Relaxed structures: Fm-3m CaF2(110) on R-3c Ba3W2O9(11-23)

6 cells of CaF2(110) on 1 of Ba3W2O9(11-23), with [1-10] along [01-1-1]; the film is strained by −0.1% and −4.1% in the plane and +2.2% along its normal. The learned potential PET-MAD placed the film on the substrate, for up to three pairs of terminations. DFT then relaxed up to 6 Å on each side of the interface, with the rest of the substrate held and the rest of the film rigid, and the same atoms of each slab alone.

The interface (36 Ba, 60 Ca, 120 F, 108 O and 24 W atoms), relaxed in r2SCAN+rVV10:
348
Lattice="7.4355 0 0 -0.5753 16.0933 0 0 0 56" pbc="T T F"
O 3.877 14.626 7.517
O 1.088 14.012 8.388
W 2.544 15.011 8.618
O 2.795 0.661 8.734
O 3.672 3.433 8.797
O 4.86 6.156 8.992
Ba 5.936 13.717 9.057
O -0.318 11.528 9.217
O 4.727 10.418 9.614
Ba 1.237 2.838 9.927
W 4.267 4.713 9.87
O 0.395 9.067 9.943
O 7.195 0.211 9.999
O 2.369 5.433 10.101
Ba 3.358 8.235 10.181
O 3.258 14.51 10.191
W 6.401 10.197 10.336
O 5.875 3.955 10.385
Ba 1.838 12.053 10.549
Ba 4.689 1.318 10.685
Ba 7 6.663 10.721
O 5.688 8.723 11.397
O 3.372 3.56 11.52
O 0.39 14.213 11.524
O 2.017 0.727 11.635
O 4.351 5.903 11.648
W -0.159 15.944 11.649
O 6.909 11.175 11.791
O 0.88 4.427 12.158
W 2.47 5.317 12.167
O 1.944 7.062 12.237
O 6.988 1.618 12.334
O 2.905 9.931 12.263
O 4.106 12.485 12.341
O 5.44 15.367 12.303
Ba 5.589 3.981 13.29
O 4.508 1.24 13.385
W 3.611 11.142 13.429
O 6.708 6.639 13.472
Ba 0.4 9.363 13.452
O 1.713 11.994 13.538
Ba 2.697 14.683 13.452
O 0.011 15.846 13.75
Ba 6.447 13.122 13.784
W 6.114 0.565 13.906
Ba 1.824 2.372 13.933
O 3.057 5.018 13.857
Ba 4.181 7.733 13.978
O 5.177 10.406 13.957
O 6.742 1.835 15.032
O 2.722 10.131 15.021
O 3.723 12.479 15.021
O 5.044 15.319 15.023
O 0.4 4.629 15.131
W -0.087 6.376 15.145
O 1.504 7.246 15.122
O 0.222 11.036 15.629
W 1.813 11.905 15.605
O 1.326 13.652 15.62
O 2.994 0.354 15.719
O 4.117 2.962 15.728
O 5.439 5.803 15.73
O 6.44 8.151 15.73
W 3.63 1.622 16.848
Ba 2.722 5.148 16.805
O 3.939 7.838 16.774
Ba 4.986 10.553 16.773
Ba -0.118 15.929 16.805
O 1.721 2.436 16.936
O 6.137 13.223 16.873
O 0.005 6.337 17.221
W 5.531 7.151 17.308
O 2.449 11.643 17.283
O 5.222 0.935 17.382
Ba 6.439 3.625 17.351
Ba 1.269 8.937 17.351
Ba 3.6 14.313 17.384
O 2.722 0.622 18.427
O 3.723 2.97 18.427
O 5.044 5.811 18.429
O 6.167 8.419 18.438
O -0.176 11.214 18.537
O 0.929 13.831 18.528
W 6.773 12.961 18.552
O 0.222 1.527 19.035
W 1.813 2.397 19.011
O 1.326 4.144 19.026
O 2.419 6.938 19.125
O 3.542 9.547 19.134
O 4.863 12.387 19.136
O 5.864 14.736 19.136
Ba 4.986 1.044 20.178
Ba -0.118 6.42 20.212
Ba 2.147 11.733 20.212
O 3.364 14.422 20.18
O 6.137 3.715 20.279
W 3.055 8.206 20.255
O 1.145 9.021 20.342
O 6.865 12.921 20.627
O 2.449 2.134 20.689
W 4.956 13.736 20.714
Ba 3.6 4.805 20.79
O 4.647 7.519 20.788
Ba 5.864 10.209 20.757
Ba 0.693 15.522 20.757
O 2.147 7.206 21.833
O 3.148 9.555 21.833
O 4.469 12.395 21.835
O 5.592 15.004 21.844
O 7.26 1.705 21.943
O 0.929 4.322 21.934
W 6.773 3.452 21.957
O 7.082 8.111 22.441
W 1.238 8.981 22.417
O 0.751 10.728 22.432
O 3.542 0.038 22.54
O 4.863 2.879 22.542
O 5.864 5.227 22.542
O 1.844 13.523 22.531
O 3.376 4.975 23.611
Ba 4.431 7.633 23.59
Ba 6.773 12.961 23.613
W 2.513 14.777 23.647
O 5.571 10.272 23.718
Ba 2.136 2.215 23.81
O 0.547 15.603 23.79
O 6.868 3.389 24.04
Ba 5.875 0.691 24.118
W 4.95 4.244 24.125
Ba 0.762 5.985 24.148
O 1.884 8.716 24.093
O 4.112 14.082 24.123
Ba 3.02 11.394 24.229
O 4.437 2.9 25.201
O 1.591 13.698 25.154
O 2.585 16.04 25.223
O 5.618 5.447 25.318
O 6.667 8.282 25.419
W 6.141 10.019 25.415
O 0.297 10.9 25.438
W 0.682 15.443 25.829
O 6.512 14.601 25.861
O 1.612 4.267 25.965
O 4.274 9.448 25.98
O 5.236 11.78 25.989
O 0.821 1.103 26.07
O 2.846 6.649 26.324
Ba 3.924 14.179 26.842
Ba 1.627 8.801 26.858
Ba 6.639 3.355 26.959
O 5.629 0.89 27.091
O 2.756 11.49 27.077
W 2.029 5.295 27.416
O 1.347 14.969 27.439
O 6.246 10.003 27.55
W 4.382 10.826 27.632
O 0.617 6.431 27.725
Ba 5.226 7.205 27.652
Ba 0.154 12.532 27.775
O 3.625 5.195 28.364
O 1.266 3.952 28.533
Ba 2.087 1.31 28.615
O 3.723 9.436 28.62
O 4.918 12.204 28.61
W 5.803 0.577 28.831
O 6.359 15.289 28.816
O 3.622 15.762 29.034
O 6.911 1.957 29.337
F 4.412 2.3 29.251
F 1.301 13.379 30.381
Ca 3.63 4.143 30.473
F 5.431 7.821 30.515
Ca 0.192 3.878 30.677
F 5.677 4.968 30.662
F 1.51 10.654 30.694
F 1.82 5.359 30.832
F 1.631 8.024 30.779
F 2.034 2.594 30.905
Ca -0.252 9.247 30.934
Ca 3.487 9.285 30.868
F 5.37 10.551 30.918
Ca 3.193 14.616 30.928
F 1.359 16.023 30.88
F 5.753 0.195 30.972
Ca -0.452 14.694 31.003
F 5.135 13.515 31.065
F -0.024 2.571 32.641
Ca 5.501 6.482 32.59
F 3.942 2.576 32.694
F -0.042 5.196 32.733
F 3.671 5.197 32.66
Ca 1.768 6.597 32.673
F -0.191 7.915 32.748
F 3.66 7.916 32.702
Ca 1.512 11.854 32.713
Ca 5.243 11.944 32.721
Ca 1.991 1.274 32.755
F -0.289 10.54 32.815
F 3.398 10.565 32.765
F -0.265 13.271 32.773
F 3.226 13.263 32.774
F 3.253 15.922 32.815
F -0.44 15.96 32.893
Ca 5.672 1.189 32.964
F 1.885 2.548 34.661
Ca 0.007 3.926 34.679
Ca 3.728 3.917 34.655
F 1.85 5.266 34.685
F 5.549 5.256 34.665
F 1.688 7.882 34.678
F 5.398 7.86 34.704
Ca -0.221 9.221 34.733
Ca 3.526 9.223 34.709
F 1.62 10.593 34.712
F 5.327 10.614 34.711
F 1.474 13.222 34.744
F 5.2 13.249 34.677
Ca 3.292 14.578 34.74
F 1.447 15.983 34.736
F 5.628 2.542 34.776
Ca -0.376 14.587 34.755
F 5.136 15.94 34.777
Ca 1.947 1.19 36.666
Ca 5.665 1.19 36.666
F 0.062 2.555 36.666
F 3.779 2.555 36.666
F -0.078 5.191 36.666
F 3.64 5.191 36.666
Ca 1.755 6.555 36.666
Ca 5.473 6.555 36.666
F -0.13 7.919 36.666
F 3.588 7.919 36.666
F -0.269 10.555 36.666
F 3.448 10.555 36.666
Ca 1.563 11.919 36.666
Ca 5.281 11.919 36.666
F -0.322 13.283 36.666
F 3.396 13.283 36.666
F -0.461 15.919 36.666
F 3.257 15.919 36.666
F 1.877 2.508 38.627
F 5.595 2.508 38.627
Ca -0.008 3.873 38.627
Ca 3.71 3.873 38.627
F 1.825 5.237 38.627
F 5.542 5.237 38.627
F 1.685 7.873 38.627
F 5.403 7.873 38.627
Ca -0.2 9.237 38.627
Ca 3.518 9.237 38.627
F 1.633 10.601 38.627
F 5.351 10.601 38.627
F 1.494 13.237 38.627
F 5.211 13.237 38.627
Ca -0.391 14.601 38.627
Ca 3.326 14.601 38.627
F 1.441 15.966 38.627
F 5.159 15.966 38.627
Ca 1.947 1.19 40.588
Ca 5.665 1.19 40.588
F 0.062 2.555 40.588
F 3.779 2.555 40.588
F -0.078 5.191 40.588
F 3.64 5.191 40.588
Ca 1.755 6.555 40.588
Ca 5.473 6.555 40.588
F -0.13 7.919 40.588
F 3.588 7.919 40.588
F -0.269 10.555 40.588
F 3.448 10.555 40.588
Ca 1.563 11.919 40.588
Ca 5.281 11.919 40.588
F -0.322 13.283 40.588
F 3.396 13.283 40.588
F -0.461 15.919 40.588
F 3.257 15.919 40.588
F 1.877 2.508 42.548
F 5.595 2.508 42.548
Ca -0.008 3.873 42.548
Ca 3.71 3.873 42.548
F 1.825 5.237 42.548
F 5.542 5.237 42.548
F 1.685 7.873 42.548
F 5.403 7.873 42.548
Ca -0.2 9.237 42.548
Ca 3.518 9.237 42.548
F 1.633 10.601 42.548
F 5.351 10.601 42.548
F 1.494 13.237 42.548
F 5.211 13.237 42.548
Ca -0.391 14.601 42.548
Ca 3.326 14.601 42.548
F 1.441 15.966 42.548
F 5.159 15.966 42.548
Ca 1.947 1.19 44.487
Ca 5.665 1.19 44.487
F 0.062 2.557 44.517
F 3.78 2.557 44.517
F -0.076 5.186 44.517
F 3.642 5.186 44.517
Ca 1.755 6.554 44.487
Ca 5.473 6.554 44.487
F -0.13 7.921 44.517
F 3.588 7.921 44.517
F -0.268 10.55 44.517
F 3.45 10.55 44.517
Ca 1.564 11.919 44.487
Ca 5.281 11.919 44.487
F -0.322 13.286 44.517
F 3.396 13.286 44.517
F -0.46 15.915 44.517
F 3.258 15.915 44.517
F 1.884 2.512 46.445
F 5.601 2.512 46.445
F 1.822 5.232 46.446
F 5.539 5.232 46.446
F 1.692 7.877 46.445
F 5.41 7.877 46.445
F 1.63 10.597 46.446
F 5.348 10.597 46.446
F 1.5 13.241 46.445
F 5.218 13.241 46.445
F 1.438 15.961 46.446
F 5.156 15.961 46.446
Ca -0.007 3.872 46.546
Ca 3.711 3.872 46.546
Ca -0.198 9.236 46.546
Ca 3.519 9.236 46.546
Ca -0.39 14.6 46.546
Ca 3.328 14.6 46.546
Ca 1.95 1.189 48.266
Ca 5.667 1.189 48.266
Ca 1.758 6.553 48.266
Ca 5.476 6.553 48.266
Ca 1.566 11.918 48.266
Ca 5.284 11.918 48.266
F 0.077 2.49 48.451
F 3.795 2.49 48.451
F -0.088 5.251 48.458
F 3.63 5.251 48.458
F -0.114 7.855 48.451
F 3.603 7.855 48.451
F -0.279 10.615 48.458
F 3.438 10.615 48.458
F -0.306 13.219 48.451
F 3.412 13.219 48.451
F -0.471 15.98 48.458
F 3.247 15.98 48.458

The strained slab of Fm-3m CaF2(110) alone (60 Ca and 120 F atoms), relaxed in r2SCAN+rVV10:
180
Lattice="7.4355 0 0 -0.5753 16.0933 0 0 0 30.72" pbc="T T F"
F 1.875 2.568 6.535
F 5.592 2.568 6.536
F 1.843 5.178 6.536
F 5.561 5.178 6.536
F 1.683 7.932 6.535
F 5.4 7.932 6.535
F 1.651 10.542 6.536
F 5.369 10.543 6.536
F 1.491 13.297 6.535
F 5.209 13.296 6.535
F 1.459 15.907 6.536
F 5.177 15.907 6.536
Ca 0 3.873 6.708
Ca 3.717 3.873 6.708
Ca -0.192 9.237 6.708
Ca 3.526 9.237 6.708
Ca -0.384 14.602 6.708
Ca 3.334 14.602 6.708
Ca 1.954 1.191 8.434
Ca 5.672 1.191 8.435
Ca 1.762 6.555 8.434
Ca 5.48 6.555 8.435
Ca 1.571 11.919 8.434
Ca 5.288 11.919 8.434
F 0.064 2.55 8.531
F 3.781 2.55 8.531
F -0.065 5.196 8.532
F 3.653 5.196 8.532
F -0.128 7.914 8.531
F 3.59 7.914 8.531
F -0.257 10.56 8.532
F 3.461 10.56 8.532
F -0.32 13.279 8.531
F 3.398 13.279 8.531
F -0.449 15.925 8.532
F 3.269 15.925 8.532
F 1.887 2.506 10.457
F 5.605 2.506 10.457
Ca -0.001 3.873 10.489
Ca 3.716 3.873 10.489
F 1.828 5.239 10.457
F 5.546 5.239 10.457
F 1.695 7.87 10.457
F 5.413 7.87 10.457
Ca -0.193 9.237 10.489
Ca 3.525 9.237 10.489
F 1.637 10.603 10.457
F 5.354 10.603 10.457
F 1.504 13.235 10.457
F 5.221 13.235 10.457
Ca -0.385 14.601 10.489
Ca 3.333 14.601 10.489
F 1.445 15.967 10.457
F 5.162 15.967 10.457
Ca 1.953 1.19 12.42
Ca 5.671 1.19 12.42
F 0.068 2.554 12.42
F 3.785 2.554 12.42
F -0.071 5.19 12.42
F 3.646 5.19 12.42
Ca 1.761 6.554 12.42
Ca 5.479 6.554 12.42
F -0.124 7.919 12.42
F 3.594 7.919 12.42
F -0.263 10.555 12.42
F 3.455 10.555 12.42
Ca 1.569 11.919 12.42
Ca 5.287 11.919 12.42
F -0.316 13.283 12.42
F 3.402 13.283 12.42
F -0.455 15.919 12.42
F 3.263 15.919 12.42
F 1.883 2.508 14.381
F 5.601 2.508 14.381
Ca -0.002 3.872 14.381
Ca 3.716 3.872 14.381
F 1.831 5.237 14.381
F 5.548 5.237 14.381
F 1.692 7.872 14.381
F 5.409 7.872 14.381
Ca -0.194 9.237 14.381
Ca 3.524 9.237 14.381
F 1.639 10.601 14.381
F 5.357 10.601 14.381
F 1.5 13.237 14.381
F 5.218 13.237 14.381
Ca -0.385 14.601 14.381
Ca 3.332 14.601 14.381
F 1.447 15.965 14.381
F 5.165 15.965 14.381
Ca 1.953 1.19 16.342
Ca 5.671 1.19 16.342
F 0.068 2.554 16.342
F 3.785 2.554 16.342
F -0.071 5.19 16.342
F 3.646 5.19 16.342
Ca 1.761 6.554 16.342
Ca 5.479 6.554 16.342
F -0.124 7.919 16.342
F 3.594 7.919 16.342
F -0.263 10.555 16.342
F 3.455 10.555 16.342
Ca 1.569 11.919 16.342
Ca 5.287 11.919 16.342
F -0.316 13.283 16.342
F 3.402 13.283 16.342
F -0.455 15.919 16.342
F 3.263 15.919 16.342
F 1.883 2.508 18.302
F 5.601 2.508 18.302
Ca -0.002 3.872 18.302
Ca 3.716 3.872 18.302
F 1.831 5.237 18.302
F 5.548 5.237 18.302
F 1.692 7.872 18.302
F 5.409 7.872 18.302
Ca -0.194 9.237 18.302
Ca 3.524 9.237 18.302
F 1.639 10.601 18.302
F 5.357 10.601 18.302
F 1.5 13.237 18.302
F 5.218 13.237 18.302
Ca -0.385 14.601 18.302
Ca 3.332 14.601 18.302
F 1.447 15.965 18.302
F 5.165 15.965 18.302
Ca 1.953 1.19 20.241
Ca 5.671 1.19 20.241
Ca 1.762 6.554 20.241
Ca 5.479 6.554 20.241
Ca 1.57 11.918 20.241
Ca 5.287 11.918 20.241
F 0.068 2.557 20.271
F 3.786 2.557 20.271
F -0.07 5.186 20.272
F 3.648 5.186 20.272
F -0.124 7.921 20.271
F 3.594 7.921 20.271
F -0.262 10.55 20.272
F 3.456 10.55 20.272
F -0.316 13.286 20.271
F 3.402 13.286 20.271
F -0.454 15.915 20.272
F 3.264 15.915 20.272
F 1.89 2.512 22.2
F 5.608 2.512 22.2
F 1.828 5.232 22.2
F 5.545 5.232 22.2
F 1.698 7.876 22.2
F 5.416 7.876 22.2
F 1.636 10.596 22.2
F 5.354 10.596 22.2
F 1.506 13.241 22.2
F 5.224 13.241 22.2
F 1.444 15.961 22.2
F 5.162 15.961 22.2
Ca -0.001 3.871 22.3
Ca 3.717 3.871 22.3
Ca -0.192 9.236 22.3
Ca 3.525 9.236 22.3
Ca -0.384 14.6 22.3
Ca 3.334 14.6 22.3
Ca 1.956 1.189 24.02
Ca 5.673 1.189 24.02
Ca 1.764 6.553 24.02
Ca 5.482 6.553 24.02
Ca 1.572 11.917 24.02
Ca 5.29 11.917 24.02
F 0.084 2.49 24.205
F 3.801 2.49 24.205
F -0.081 5.251 24.212
F 3.636 5.251 24.212
F -0.108 7.854 24.205
F 3.61 7.854 24.205
F -0.273 10.615 24.212
F 3.445 10.615 24.212
F -0.3 13.219 24.205
F 3.418 13.219 24.205
F -0.465 15.979 24.212
F 3.253 15.979 24.212
